Relaxed structures from a DFT study of a Si vacancy near the interface of pseudomorphic Si0.5Ge0.5 on Si(001)

They can include metastable forms and reference structures, such as a clean host or a free molecule. Learned potentials proposed many of the starting structures, and made any amorphous part.

A periodic cell (Ge120Si359), relaxed in HSE06:
479
Lattice="12.174 12.174 0 -12.174 12.174 0 0 0 33.1968" pbc="T T T"
Si -0.587 1.819 0.675
Ge -1.828 5.469 0.674
Ge 1.819 6.68 0.709
Si -6.714 7.953 0.677
Si 5.465 7.982 0.679
Ge -3.047 9.149 0.693
Ge 9.112 9.16 0.712
Ge 0.625 10.31 0.707
Si -7.91 11.567 0.714
Si 4.265 11.576 0.74
Ge -4.263 12.764 0.679
Ge 7.905 12.767 0.705
Si -0.582 13.989 0.676
Si -9.136 15.2 0.72
Si 3.044 15.197 0.746
Si -5.502 16.445 0.659
Si 6.672 16.436 0.683
Ge -1.831 17.65 0.668
Ge 1.832 18.842 0.723
Ge 0.625 22.477 0.701
Ge 6.081 6.127 2.03
Ge 0.017 0.017 2.103
Ge -1.173 3.626 2.109
Si 2.398 4.824 2.091
Ge -6.103 6.11 2.06
Ge -2.382 7.314 2.142
Si 1.222 8.498 2.136
Si -7.29 9.748 2.073
Si 4.893 9.766 2.106
Si -3.685 10.95 2.104
Si 8.475 10.957 2.141
Ge 0.02 12.194 2.12
Si -8.526 13.381 2.087
Si 3.648 13.383 2.129
Ge -4.927 14.626 2.086
Ge 7.249 14.624 2.126
Ge -1.172 15.805 2.091
Si 2.413 16.993 2.126
Ge -2.391 19.488 2.144
Si 1.225 20.667 2.134
Ge 4.218 5.513 3.446
Ge -3.041 3.041 3.537
Si 0.635 4.261 3.528
Ge -4.276 6.727 3.534
Si -0.536 7.878 3.544
Ge -9.115 9.156 3.511
Ge 3.054 9.154 3.518
Si -5.487 10.33 3.457
Si 6.679 10.355 3.53
Ge -1.867 11.548 3.513
Ge 10.318 11.556 3.517
Si -10.314 12.79 3.49
Si 1.854 12.791 3.53
Si -6.735 13.964 3.485
Si 5.441 13.963 3.538
Ge -3.048 15.214 3.498
Si 0.62 16.431 3.529
Ge 4.228 17.659 3.517
Ge -4.285 18.894 3.537
Si -0.539 20.051 3.534
Si -6.088 12.132 4.814
Ge 1.24 2.417 4.933
Si 0.038 6.06 4.911
Si 3.649 7.304 4.902
Si -4.897 8.567 4.893
Si 7.284 8.551 4.916
Ge -1.193 9.703 4.929
Si -9.704 11.027 4.89
Si 2.466 11.006 4.916
Si 6.086 12.168 4.917
Ge -7.329 15.833 4.857
Si 0.009 18.229 4.902
Si 3.641 19.494 4.919
Ge -1.17 21.881 4.92
Ge -3.679 4.874 4.977
Ge -2.47 13.393 4.979
Ge 9.742 13.385 5.008
Ge 1.2 14.603 4.96
Ge 4.851 15.796 4.96
Ge -3.69 17.018 4.961
Si -7.879 11.631 6.225
Ge 1.873 6.634 6.338
Ge -6.705 7.94 6.309
Ge 5.475 7.865 6.311
Ge -3.084 9.112 6.343
Ge 0.648 10.412 6.349
Si 4.27 11.583 6.29
Si -4.378 12.788 6.272
Si 7.86 12.799 6.34
Si -9.091 15.225 6.319
Si -5.531 16.341 6.317
Ge 1.83 18.834 6.322
Ge -3.045 21.265 6.333
Ge 0.669 22.614 6.338
Si -0.568 1.825 6.386
Ge -1.782 5.488 6.362
Si -0.635 13.978 6.387
Si 3.019 15.223 6.377
Si 6.677 16.407 6.367
Ge -1.807 17.63 6.357
Si -5.343 14.424 7.642
Si -1.167 3.636 7.733
Ge 1.22 8.507 7.746
Ge 4.88 9.758 7.709
Ge -7.321 9.85 7.701
Ge -3.672 11.037 7.726
Ge 8.617 11.012 7.73
Ge -8.074 13.54 7.677
Si 7.262 14.601 7.724
Si -1.352 15.739 7.739
Ge 1.207 20.71 7.742
Si 2.514 4.795 7.756
Si -2.474 7.297 7.766
Si -0.007 12.205 7.794
Si -12 12.276 7.795
Ge 3.653 13.378 7.751
Si 2.398 17.003 7.755
Ge -6.092 18.151 7.759
Ge 6.05 18.245 7.76
Si -2.462 19.443 7.765
Ge -3.342 15.087 9.037
Ge -3.051 3.065 9.08
Si -4.307 6.802 9.13
Ge 6.744 10.375 9.149
Si -1.821 11.558 9.141
Si 10.483 11.603 9.133
Si -10.076 12.89 9.124
Si 5.482 14.043 9.148
Si -4.261 18.84 9.124
Ge 0.658 4.23 9.161
Si 4.349 5.141 9.191
Ge -0.65 7.905 9.185
Ge 3.086 9.046 9.192
Ge -9.131 9.182 9.177
Ge -5.581 10.687 9.189
Si 1.821 12.752 9.164
Ge 0.528 16.363 9.151
Si 4.2 17.614 9.151
Ge -0.65 20.08 9.18
Ge -3.684 4.946 10.511
Ge -4.927 8.682 10.548
Si -1.272 9.762 10.547
Si 2.424 10.934 10.528
Si -9.722 11.05 10.528
Ge -2.506 13.359 10.546
Ge 9.757 13.39 10.543
Si 4.82 15.819 10.531
Ge -3.705 16.998 10.511
Si -1.241 21.951 10.543
Si 1.339 2.416 10.571
Si 0.048 6.072 10.557
Ge 3.727 7.082 10.572
Ge 7.325 8.486 10.558
Ge 6.12 12.239 10.572
Ge -6.239 12.744 10.622
Si 1.247 14.561 10.567
Si -7.191 15.395 10.626
Si 0.018 18.235 10.555
Ge 3.65 19.453 10.574
Ge -1.803 5.509 11.937
Si 9.136 9.193 11.945
Ge 0.585 10.356 11.926
Ge 4.22 11.594 11.941
Si 3.036 15.22 11.948
Ge 6.658 16.411 11.945
Ge -1.825 17.64 11.926
Ge 0.61 22.571 11.914
Ge -0.532 1.81 11.952
Si 1.842 6.607 11.964
Si -6.692 7.918 11.959
Si 5.503 7.853 11.962
Si -3.071 9.221 11.953
Ge -7.95 11.656 11.989
Si -4.287 12.842 12.045
Si 7.952 12.802 11.999
Ge -0.608 13.978 11.952
Si -9.086 15.19 12.011
Ge -5.506 16.363 12.012
Si 1.812 18.808 11.955
Ge -2.493 7.362 13.349
Ge 1.228 8.472 13.323
Ge 4.884 9.71 13.325
Ge -7.276 9.751 13.347
Si 8.562 10.983 13.347
Si 3.642 13.43 13.339
Ge -2.485 19.509 13.343
Ge 1.223 20.673 13.317
Ge -1.201 3.661 13.392
Si 2.455 4.84 13.379
Ge 6.054 6.072 13.435
Si -3.645 11.003 13.359
Si -0.032 12.151 13.369
Si 12.16 12.159 13.388
Si -8.565 13.42 13.437
Si 7.338 14.607 13.363
Ge -1.215 15.826 13.412
Si 2.435 17.025 13.355
Ge 6.059 18.273 13.399
Si -4.799 14.616 13.461
Ge 1.816 12.794 14.728
Si -3.065 3.067 14.764
Si 0.643 4.272 14.762
Si 4.214 5.454 14.819
Si -4.265 6.671 14.785
Ge -0.632 7.952 14.789
Ge 3.063 9.073 14.788
Ge -5.44 10.382 14.792
Ge 6.734 10.373 14.756
Si -1.83 11.568 14.75
Si 10.354 11.559 14.751
Ge -10.381 12.783 14.8
Ge -6.691 14.009 14.807
Ge 5.481 14.009 14.76
Si -3.04 15.252 14.835
Si 0.642 16.453 14.756
Si 4.214 17.637 14.783
Si -4.256 18.835 14.794
Ge -0.631 20.126 14.782
Ge 3.06 21.263 14.786
Ge 1.204 2.478 16.22
Si -3.654 4.866 16.155
Ge 0.01 6.074 16.187
Si 3.652 7.256 16.208
Ge -4.855 8.491 16.201
Ge 7.317 8.495 16.19
Si -1.234 9.792 16.177
Ge -9.74 10.938 16.226
Ge 2.437 10.954 16.19
Si -6.09 12.18 16.219
Si 6.08 12.178 16.181
Ge -2.434 13.388 16.184
Ge 9.722 13.395 16.153
Ge 1.223 14.643 16.188
Si -7.308 15.849 16.201
Si 4.868 15.852 16.163
Si -3.647 17.055 16.193
Ge 0.014 18.252 16.185
Si 3.655 19.431 16.19
Si -1.233 21.959 16.181
Si 6.694 16.445 17.526
Si -0.635 1.836 17.59
Si -1.854 5.459 17.556
Si 1.842 6.7 17.588
Si -6.721 7.892 17.569
Si 5.457 7.896 17.571
Si -3.013 9.143 17.573
Si 0.577 10.358 17.566
Si -7.889 11.567 17.592
Si 4.286 11.572 17.567
Si -4.28 12.776 17.581
Si 7.884 12.776 17.557
Si -0.606 14.007 17.59
Si -9.1 15.235 17.588
Si 3.084 15.234 17.564
Si -5.478 16.45 17.551
Si -1.841 17.646 17.572
Si 1.85 18.875 17.581
Si -3.018 21.318 17.57
Si 0.569 22.519 17.583
Si -1.24 3.656 18.939
Si 2.441 4.874 18.945
Si -2.424 7.301 18.915
Si 1.208 8.532 18.922
Si -7.305 9.727 18.931
Si 4.868 9.736 18.92
Si -3.654 10.955 18.934
Si 8.515 10.961 18.922
Si 0.001 12.18 18.936
Si 12.161 12.181 18.934
Si -8.514 13.396 18.937
Si 3.665 13.398 18.92
Si -4.874 14.62 18.919
Si 7.294 14.618 18.902
Si -1.226 15.829 18.937
Si 2.448 17.044 18.931
Si -6.085 18.26 18.933
Si 6.089 18.252 18.92
Si -2.423 19.484 18.924
Si 1.209 20.696 18.931
Si 0.602 4.262 20.285
Si 4.267 5.481 20.3
Si -4.258 6.699 20.274
Si -0.607 7.905 20.286
Si -9.137 9.136 20.287
Si 3.038 9.14 20.28
Si -5.478 10.337 20.29
Si 6.694 10.342 20.282
Si -1.829 11.57 20.291
Si 10.336 11.571 20.29
Si -10.351 12.786 20.285
Si 1.835 12.787 20.281
Si -6.691 14.008 20.292
Si 5.483 14.008 20.283
Si -3.051 15.219 20.29
Si 9.11 15.219 20.287
Si 0.612 16.436 20.283
Si 4.269 17.65 20.292
Si -4.255 18.877 20.282
Si -0.606 20.08 20.296
Si 1.212 2.437 21.644
Si -3.658 4.875 21.642
Si 0.002 6.085 21.649
Si 3.651 7.314 21.643
Si -4.867 8.516 21.647
Si 7.306 8.522 21.646
Si -1.22 9.737 21.641
Si -9.743 10.962 21.646
Si 2.436 10.962 21.644
Si -6.086 12.172 21.642
Si 6.088 12.175 21.637
Si -2.44 13.394 21.649
Si 9.728 13.395 21.647
Si 1.218 14.61 21.641
Si -3.653 17.049 21.645
Si 3.652 19.481 21.642
Si -1.221 21.914 21.643
Si -7.302 15.829 21.656
Si 4.872 15.826 21.65
Si 0.004 18.256 21.651
Si -0.615 1.829 23.002
Si 3.039 3.045 23.004
Si -1.829 5.478 23.002
Si 1.828 6.698 23.004
Si -6.697 7.913 23.004
Si 5.478 7.916 23.003
Si -3.042 9.128 23.005
Si 9.131 9.13 23.006
Si 0.607 10.35 22.999
Si -7.914 11.569 23.001
Si 4.263 11.569 23
Si -4.263 12.78 23.006
Si 7.908 12.781 23.006
Si -0.609 14.002 23.002
Si 3.042 15.218 23.003
Si -5.475 16.439 23.009
Si 6.695 16.439 23.008
Si -1.825 17.65 23.006
Si 1.829 18.87 23.006
Si 0.604 22.525 23.003
Si -0.005 0.003 24.362
Si -1.22 3.654 24.363
Si 2.434 4.871 24.363
Si -6.09 6.088 24.366
Si 6.087 6.09 24.365
Si -2.435 7.302 24.364
Si 1.215 8.525 24.36
Si -7.306 9.741 24.358
Si 4.871 9.743 24.359
Si -3.653 10.954 24.364
Si 8.52 10.956 24.364
Si -0.003 12.174 24.36
Si -8.524 13.394 24.361
Si 3.652 13.393 24.359
Si -4.868 14.608 24.364
Si 7.304 14.609 24.362
Si -1.217 15.825 24.364
Si 2.435 17.043 24.363
Si -2.434 19.477 24.364
Si 1.215 20.698 24.36
Si -3.044 3.042 25.722
Si 0.607 4.266 25.721
Si 4.261 5.477 25.721
Si -4.261 6.693 25.723
Si -0.61 7.915 25.723
Si -9.132 9.132 25.717
Si 3.043 9.133 25.716
Si -5.481 10.345 25.72
Si 6.694 10.347 25.722
Si -1.828 11.565 25.722
Si 10.344 11.567 25.724
Si -10.351 12.787 25.718
Si 1.825 12.785 25.716
Si -6.697 14.001 25.719
Si 5.477 14 25.719
Si -3.042 15.214 25.724
Si 0.608 16.438 25.722
Si 4.259 17.649 25.723
Si -4.26 18.869 25.724
Si -0.61 20.089 25.723
Si 1.217 2.44 27.079
Si -3.655 4.865 27.082
Si -0.002 6.09 27.083
Si 3.649 7.305 27.073
Si -4.873 8.519 27.078
Si 7.303 8.521 27.08
Si -1.22 9.74 27.083
Si -9.74 10.96 27.073
Si 2.436 10.96 27.073
Si -6.089 12.173 27.076
Si 6.086 12.174 27.077
Si -2.434 13.39 27.085
Si 9.738 13.392 27.084
Si 1.219 14.611 27.077
Si -7.303 15.825 27.08
Si 4.87 15.823 27.081
Si -3.652 17.039 27.082
Si -0.001 18.263 27.083
Si 3.647 19.477 27.075
Si -1.221 21.915 27.083
Si -0.607 1.827 28.44
Si 3.044 3.046 28.438
Si -1.829 5.476 28.44
Si 1.827 6.701 28.438
Si -6.7 7.903 28.432
Si 5.474 7.909 28.432
Si -3.05 9.131 28.439
Si 9.125 9.134 28.443
Si 0.613 10.354 28.433
Si -7.916 11.564 28.434
Si 4.259 11.567 28.435
Si -4.266 12.781 28.438
Si 7.908 12.784 28.439
Si -0.603 14 28.44
Si 3.044 15.217 28.439
Si -5.478 16.43 28.442
Si 6.695 16.427 28.443
Si -1.826 17.65 28.441
Si 1.825 18.872 28.441
Si 0.61 22.527 28.433
Si -1.218 3.65 29.801
Si 2.438 4.876 29.796
Si 6.079 6.084 29.794
Si -2.447 7.301 29.794
Si 1.221 8.532 29.792
Si -7.307 9.73 29.783
Si 4.868 9.736 29.785
Si -3.655 10.959 29.799
Si 8.518 10.964 29.801
Si -12.165 12.176 29.798
Si 0.016 12.177 29.798
Si -8.525 13.39 29.794
Si 3.651 13.391 29.799
Si -4.875 14.601 29.803
Si 7.296 14.601 29.808
Si -1.211 15.824 29.8
Si 2.439 17.044 29.798
Si 6.078 18.251 29.797
Si -2.444 19.477 29.796
Si 1.216 20.704 29.794
Si -0.614 7.918 31.134
Si -5.49 10.342 31.146
Si 6.683 10.355 31.15
Si -1.815 11.571 31.143
Si -0.614 20.092 31.143
Si 0.617 4.255 31.151
Si 4.257 5.484 31.166
Si -4.276 6.689 31.156
Si -9.126 9.128 31.152
Si 3.049 9.138 31.155
Si 10.354 11.572 31.151
Si -10.34 12.777 31.166
Si 1.84 12.779 31.174
Si -6.71 14.001 31.162
Si 5.464 14 31.171
Si -3.04 15.21 31.152
Si 9.128 15.209 31.159
Si 0.621 16.426 31.159
Si 4.258 17.645 31.169
Si -4.276 18.873 31.154
Si 1.232 2.434 32.523
Si -3.691 4.851 32.509
Si -0.001 6.093 32.476
Si 3.666 7.324 32.519
Si -4.895 8.516 32.507
Si 7.279 8.53 32.505
Si -1.212 9.742 32.488
Si -9.705 10.952 32.52
Si 2.475 10.958 32.534
Si -6.119 12.159 32.503
Si 6.053 12.164 32.52
Si -2.402 13.393 32.51
Si 9.762 13.393 32.521
Si 1.242 14.608 32.536
Si -7.331 15.824 32.528
Si 4.845 15.818 32.545
Si -3.687 17.031 32.495
Si 0.007 18.266 32.484
Si 3.664 19.484 32.514
Si -1.223 21.916 32.497

A periodic cell (Ge120Si359, charge -1, net moment 1 μB), relaxed in HSE06:
479
Lattice="12.174 12.174 0 -12.174 12.174 0 0 0 33.1968" pbc="T T T"
Si -0.589 1.82 0.676
Ge -1.833 5.473 0.674
Ge 1.826 6.672 0.721
Si -6.712 7.965 0.688
Si 5.464 7.971 0.69
Ge -3.053 9.158 0.706
Ge 9.114 9.161 0.709
Ge 0.629 10.308 0.707
Si -7.91 11.572 0.724
Si 4.267 11.573 0.739
Ge -4.264 12.769 0.689
Ge 7.904 12.768 0.704
Si -0.58 13.99 0.676
Si -9.135 15.197 0.73
Si 3.045 15.198 0.745
Si -5.502 16.442 0.669
Si 6.67 16.44 0.682
Ge -1.829 17.649 0.668
Ge 1.832 18.843 0.721
Ge 0.624 22.48 0.701
Ge 6.074 6.115 2.048
Ge 0.015 0.018 2.105
Ge -1.178 3.63 2.105
Si 2.406 4.817 2.11
Ge -6.102 6.115 2.062
Ge -2.383 7.317 2.146
Si 1.223 8.495 2.139
Si -7.286 9.761 2.09
Si 4.892 9.762 2.107
Si -3.691 10.958 2.123
Si 8.473 10.956 2.14
Ge 0.025 12.193 2.117
Si -8.525 13.382 2.104
Si 3.651 13.382 2.125
Ge -4.927 14.627 2.103
Ge 7.247 14.627 2.122
Ge -1.171 15.805 2.094
Si 2.416 16.995 2.125
Ge -2.39 19.49 2.139
Si 1.226 20.669 2.13
Ge -3.046 3.044 3.534
Si 0.626 4.256 3.527
Ge 4.227 5.476 3.485
Ge -4.278 6.736 3.539
Si -0.536 7.878 3.547
Ge 3.056 9.145 3.522
Ge -9.121 9.162 3.512
Si -5.495 10.362 3.494
Si 6.677 10.352 3.529
Ge -1.858 11.555 3.513
Ge 10.315 11.555 3.516
Si -10.322 12.79 3.498
Si 1.86 12.788 3.526
Si -6.735 13.964 3.507
Si 5.441 13.964 3.534
Ge -3.041 15.217 3.508
Si 0.625 16.433 3.527
Ge 4.229 17.664 3.518
Ge -4.278 18.893 3.535
Si -0.538 20.053 3.528
Ge 1.23 2.421 4.937
Si 0.037 6.057 4.91
Si 3.649 7.293 4.906
Si 7.28 8.546 4.913
Si -4.897 8.578 4.899
Ge -1.193 9.706 4.929
Si -9.705 11.027 4.897
Si 2.464 11.002 4.914
Si -6.1 12.161 4.874
Si 6.079 12.166 4.913
Ge -7.324 15.799 4.922
Si 0.018 18.236 4.897
Si 3.645 19.503 4.918
Ge -1.176 21.877 4.918
Ge -3.677 4.878 4.976
Ge -2.46 13.391 4.983
Ge 9.729 13.386 5.004
Ge 1.213 14.602 4.954
Ge 4.858 15.799 4.957
Ge -3.688 17.024 4.966
Ge 1.872 6.623 6.341
Ge 5.476 7.854 6.313
Ge -6.706 7.955 6.313
Ge -3.083 9.122 6.348
Si 4.267 11.579 6.289
Si -7.928 11.678 6.263
Si -4.357 12.837 6.301
Si 7.848 12.798 6.337
Si -5.487 16.311 6.348
Ge 1.838 18.84 6.32
Ge -3.051 21.26 6.33
Ge 0.655 22.615 6.336
Si -0.586 1.82 6.381
Ge -1.782 5.49 6.363
Ge 0.648 10.411 6.35
Si -0.615 13.984 6.381
Si -9.114 15.162 6.355
Si 3.03 15.226 6.375
Si 6.681 16.413 6.367
Ge -1.792 17.635 6.351
Si -1.172 3.634 7.732
Si 2.508 4.773 7.747
Ge 1.216 8.5 7.742
Ge 4.864 9.747 7.705
Ge -7.336 9.871 7.693
Ge 8.577 10.999 7.727
Ge -3.666 11.055 7.721
Ge 3.655 13.378 7.749
Si -5.208 14.466 7.749
Si 7.259 14.603 7.722
Si -1.262 15.767 7.738
Ge 1.206 20.714 7.741
Si -2.471 7.303 7.765
Si -0.002 12.208 7.792
Si -12.084 12.251 7.8
Ge -8.164 13.517 7.811
Si 2.437 17.017 7.753
Ge -6.081 18.138 7.753
Ge 6.065 18.258 7.757
Si -2.46 19.441 7.763
Ge -3.213 15.128 9.015
Ge -3.054 3.066 9.08
Si -4.299 6.813 9.13
Ge 6.718 10.364 9.149
Si -1.816 11.564 9.142
Si 10.425 11.583 9.132
Si -10.191 12.856 9.099
Si 5.482 14.043 9.147
Si -4.258 18.835 9.124
Ge 0.655 4.223 9.162
Si 4.352 5.119 9.172
Ge -0.65 7.905 9.185
Ge 3.078 9.034 9.191
Ge -9.134 9.189 9.179
Ge -5.586 10.707 9.172
Si 1.826 12.751 9.164
Ge 0.588 16.382 9.151
Si 4.226 17.625 9.152
Ge -0.649 20.08 9.179
Ge -3.684 4.951 10.507
Ge -4.929 8.7 10.536
Si -1.27 9.765 10.544
Si 2.424 10.928 10.524
Si -9.754 11.053 10.522
Ge -2.479 13.377 10.543
Ge 9.743 13.387 10.544
Si 4.827 15.822 10.531
Ge -3.678 16.996 10.507
Si -1.254 21.945 10.546
Si 1.312 2.395 10.565
Si 0.045 6.068 10.553
Ge 3.728 7.062 10.559
Ge 7.32 8.48 10.556
Ge 6.114 12.235 10.571
Ge -6.241 12.777 10.583
Si 1.263 14.563 10.568
Si -7.188 15.358 10.585
Si 0.03 18.24 10.556
Ge 3.654 19.46 10.572
Ge -1.804 5.509 11.936
Si -3.072 9.226 11.947
Si 9.128 9.187 11.947
Ge 0.586 10.354 11.925
Ge 4.217 11.59 11.941
Ge 6.662 16.415 11.945
Ge -1.816 17.648 11.928
Ge 0.6 22.562 11.917
Ge -0.548 1.811 11.955
Si 1.843 6.6 11.957
Si 5.498 7.842 11.955
Si -6.688 7.927 11.953
Ge -7.954 11.669 11.954
Si 7.943 12.801 12.001
Si -4.284 12.852 12.018
Ge -0.591 13.976 11.955
Si -9.089 15.176 11.982
Si 3.047 15.22 11.951
Ge -5.505 16.345 11.979
Si 1.819 18.813 11.957
Ge -2.495 7.366 13.342
Ge 1.231 8.467 13.317
Ge 4.883 9.701 13.319
Ge -7.283 9.767 13.326
Si -3.642 11.016 13.343
Si 8.559 10.982 13.347
Si 3.645 13.428 13.34
Ge -2.482 19.509 13.348
Ge 1.219 20.672 13.321
Ge -1.21 3.66 13.393
Si 2.455 4.824 13.361
Si -0.022 12.15 13.371
Si 12.153 12.157 13.386
Si -8.567 13.417 13.421
Si -4.797 14.616 13.447
Si 7.336 14.608 13.364
Ge -1.209 15.827 13.409
Si 2.438 17.026 13.354
Ge -6.115 18.227 13.415
Ge 6.059 18.28 13.394
Si -1.83 11.57 14.743
Ge 1.822 12.791 14.732
Si -3.07 3.068 14.767
Si 0.644 4.268 14.753
Si 4.214 5.446 14.803
Si -4.265 6.674 14.781
Ge -0.632 7.952 14.782
Ge 3.063 9.069 14.785
Ge -5.441 10.39 14.774
Ge 6.73 10.369 14.753
Si 10.351 11.557 14.752
Ge -10.381 12.783 14.79
Ge -6.691 14.008 14.791
Ge 5.482 14.009 14.762
Si -3.039 15.252 14.827
Si 0.645 16.453 14.756
Si 4.216 17.64 14.781
Si -4.26 18.827 14.786
Ge -0.632 20.125 14.788
Ge 3.063 21.269 14.778
Ge 1.204 2.475 16.213
Si -3.657 4.87 16.155
Ge 0.011 6.072 16.178
Si 3.654 7.247 16.198
Ge -4.858 8.5 16.19
Ge 7.316 8.489 16.184
Si -1.234 9.793 16.17
Ge -9.741 10.94 16.221
Ge 2.441 10.949 16.189
Si -6.091 12.182 16.209
Si 6.081 12.175 16.18
Ge -2.434 13.389 16.178
Ge 9.721 13.395 16.153
Ge 1.224 14.642 16.188
Si -7.308 15.845 16.191
Si 4.867 15.853 16.162
Si -3.647 17.052 16.189
Ge 0.015 18.25 16.187
Si 3.656 19.436 16.185
Si -1.234 21.96 16.183
Si -5.479 16.448 17.545
Si 6.693 16.447 17.526
Si -0.634 1.836 17.587
Si -1.853 5.459 17.551
Si 1.843 6.698 17.581
Si -6.72 7.895 17.563
Si 5.456 7.891 17.565
Si -3.014 9.145 17.565
Si 0.577 10.357 17.562
Si -7.888 11.569 17.585
Si 4.287 11.57 17.567
Si -4.281 12.776 17.574
Si 7.884 12.774 17.557
Si -0.607 14.006 17.587
Si -9.099 15.233 17.581
Si 3.084 15.235 17.564
Si -1.842 17.643 17.571
Si 1.851 18.877 17.578
Si -3.02 21.315 17.567
Si 0.57 22.521 17.582
Si -1.24 3.656 18.936
Si 2.442 4.873 18.94
Si -2.425 7.302 18.91
Si 1.209 8.53 18.917
Si -7.305 9.729 18.927
Si 4.868 9.732 18.917
Si -3.654 10.956 18.928
Si 8.514 10.958 18.921
Si 0.001 12.179 18.933
Si 12.162 12.182 18.933
Si -8.514 13.396 18.932
Si 3.666 13.397 18.919
Si -4.875 14.618 18.915
Si 7.294 14.618 18.901
Si -1.226 15.828 18.935
Si 2.449 17.046 18.93
Si -6.085 18.257 18.928
Si 6.088 18.255 18.917
Si -2.423 19.482 18.923
Si 1.21 20.697 18.929
Si 0.602 4.262 20.282
Si 4.266 5.48 20.296
Si -4.257 6.7 20.271
Si -0.607 7.905 20.282
Si -9.136 9.137 20.285
Si 3.037 9.139 20.277
Si -5.477 10.338 20.286
Si 6.694 10.34 20.281
Si -1.829 11.57 20.288
Si 10.336 11.57 20.287
Si -10.35 12.787 20.282
Si 1.835 12.787 20.279
Si -6.691 14.008 20.289
Si 5.483 14.008 20.282
Si -3.053 15.218 20.288
Si 9.11 15.219 20.285
Si 0.612 16.436 20.281
Si 4.269 17.652 20.291
Si -4.256 18.875 20.279
Si -0.606 20.079 20.293
Si 1.212 2.437 21.642
Si -3.658 4.875 21.64
Si 0.001 6.085 21.646
Si 3.651 7.312 21.641
Si -4.867 8.517 21.645
Si 7.306 8.521 21.645
Si -1.219 9.736 21.638
Si -9.742 10.962 21.644
Si 2.436 10.961 21.642
Si -6.085 12.172 21.639
Si 6.088 12.174 21.636
Si -2.441 13.393 21.647
Si 9.728 13.395 21.646
Si 1.218 14.61 21.64
Si 4.872 15.827 21.649
Si -3.653 17.048 21.643
Si 0.004 18.256 21.65
Si 3.653 19.482 21.642
Si -1.221 21.914 21.641
Si -7.303 15.828 21.653
Si -0.615 1.829 23.001
Si 3.039 3.046 23.003
Si -1.829 5.478 23
Si 1.827 6.698 23.003
Si -6.696 7.913 23.002
Si 5.478 7.916 23.002
Si -3.042 9.128 23.003
Si 9.131 9.13 23.005
Si 0.607 10.349 22.998
Si -7.913 11.569 23
Si 4.263 11.568 22.999
Si -4.264 12.779 23.005
Si 7.908 12.78 23.005
Si -0.61 14.002 23
Si 3.042 15.219 23.002
Si -5.476 16.438 23.008
Si 6.696 16.439 23.007
Si -1.826 17.65 23.004
Si 1.829 18.871 23.005
Si 0.604 22.526 23.002
Si -0.005 0.003 24.362
Si -1.22 3.654 24.362
Si 2.434 4.872 24.362
Si -6.09 6.089 24.365
Si 6.086 6.09 24.364
Si -2.435 7.303 24.363
Si 1.215 8.525 24.36
Si -7.305 9.741 24.358
Si 4.871 9.742 24.359
Si -3.653 10.954 24.363
Si 8.52 10.956 24.364
Si -0.003 12.174 24.36
Si -8.524 13.394 24.36
Si 3.652 13.393 24.359
Si -4.869 14.608 24.363
Si 7.304 14.609 24.362
Si -1.218 15.825 24.364
Si 2.435 17.044 24.363
Si -2.434 19.477 24.363
Si 1.215 20.698 24.36
Si -3.044 3.042 25.722
Si 0.606 4.266 25.721
Si 4.26 5.477 25.721
Si -4.261 6.694 25.723
Si -0.61 7.915 25.723
Si -9.132 9.133 25.716
Si 3.043 9.133 25.716
Si -5.481 10.346 25.72
Si 6.694 10.346 25.721
Si -1.828 11.565 25.722
Si 10.345 11.567 25.724
Si -10.351 12.788 25.718
Si 1.825 12.786 25.717
Si -6.697 14.001 25.719
Si 5.477 14.001 25.719
Si -3.042 15.214 25.724
Si 0.608 16.438 25.722
Si 4.259 17.65 25.723
Si -4.26 18.868 25.723
Si -0.61 20.089 25.723
Si 1.217 2.441 27.079
Si -3.654 4.866 27.083
Si -0.002 6.091 27.084
Si 3.648 7.305 27.075
Si -4.872 8.52 27.08
Si 7.303 8.52 27.08
Si -1.22 9.741 27.084
Si -9.74 10.961 27.073
Si 2.435 10.96 27.073
Si -6.089 12.173 27.077
Si 6.085 12.174 27.077
Si -2.434 13.389 27.086
Si 9.738 13.392 27.085
Si 1.219 14.612 27.078
Si -7.303 15.825 27.081
Si 4.87 15.824 27.081
Si -3.653 17.039 27.083
Si -0.001 18.264 27.083
Si 3.647 19.479 27.075
Si -1.221 21.915 27.083
Si -0.606 1.829 28.441
Si 3.044 3.047 28.44
Si -1.829 5.477 28.442
Si 1.826 6.701 28.441
Si -6.701 7.905 28.433
Si 5.474 7.907 28.433
Si -3.049 9.132 28.442
Si 9.125 9.133 28.443
Si 0.613 10.354 28.435
Si -7.915 11.566 28.435
Si 4.259 11.566 28.435
Si -4.266 12.781 28.44
Si 7.907 12.783 28.44
Si -0.603 14 28.441
Si 3.045 15.218 28.44
Si -5.479 16.429 28.444
Si 6.694 16.428 28.444
Si -1.827 17.65 28.442
Si 1.825 18.874 28.442
Si 0.611 22.528 28.434
Si -1.217 3.651 29.803
Si 2.438 4.876 29.799
Si 6.078 6.082 29.797
Si -2.446 7.302 29.798
Si 1.219 8.532 29.796
Si -7.306 9.733 29.785
Si 4.868 9.735 29.786
Si -3.655 10.96 29.802
Si 8.517 10.962 29.802
Si -12.164 12.178 29.799
Si 0.015 12.177 29.8
Si -8.525 13.392 29.796
Si 3.651 13.391 29.798
Si -4.875 14.601 29.806
Si 7.296 14.602 29.808
Si -1.212 15.824 29.801
Si 2.44 17.047 29.799
Si 6.078 18.254 29.797
Si -2.445 19.476 29.797
Si 1.218 20.706 29.795
Si -0.614 7.918 31.142
Si -1.816 11.572 31.147
Si 10.354 11.574 31.149
Si -0.614 20.092 31.142
Si 0.618 4.255 31.156
Si 4.258 5.481 31.171
Si -4.278 6.693 31.158
Si -9.125 9.132 31.155
Si 3.05 9.134 31.157
Si -5.49 10.346 31.151
Si 6.683 10.35 31.152
Si -10.339 12.779 31.169
Si 1.841 12.779 31.174
Si -6.71 14.001 31.166
Si 5.464 14.001 31.171
Si -3.041 15.21 31.155
Si 9.127 15.21 31.16
Si 0.622 16.427 31.157
Si 4.259 17.65 31.172
Si -4.276 18.87 31.157
Si 1.234 2.435 32.529
Si -3.693 4.854 32.507
Si 0.002 6.093 32.484
Si 3.666 7.321 32.524
Si -4.895 8.52 32.512
Si 7.277 8.525 32.51
Si -1.215 9.744 32.495
Si -9.702 10.955 32.525
Si 2.477 10.956 32.532
Si -6.119 12.162 32.511
Si 6.053 12.163 32.519
Si -2.403 13.394 32.515
Si 9.762 13.394 32.52
Si 1.242 14.609 32.535
Si -7.331 15.822 32.535
Si 4.845 15.821 32.543
Si -3.688 17.029 32.5
Si 0.007 18.266 32.482
Si 3.667 19.49 32.52
Si -1.222 21.918 32.495
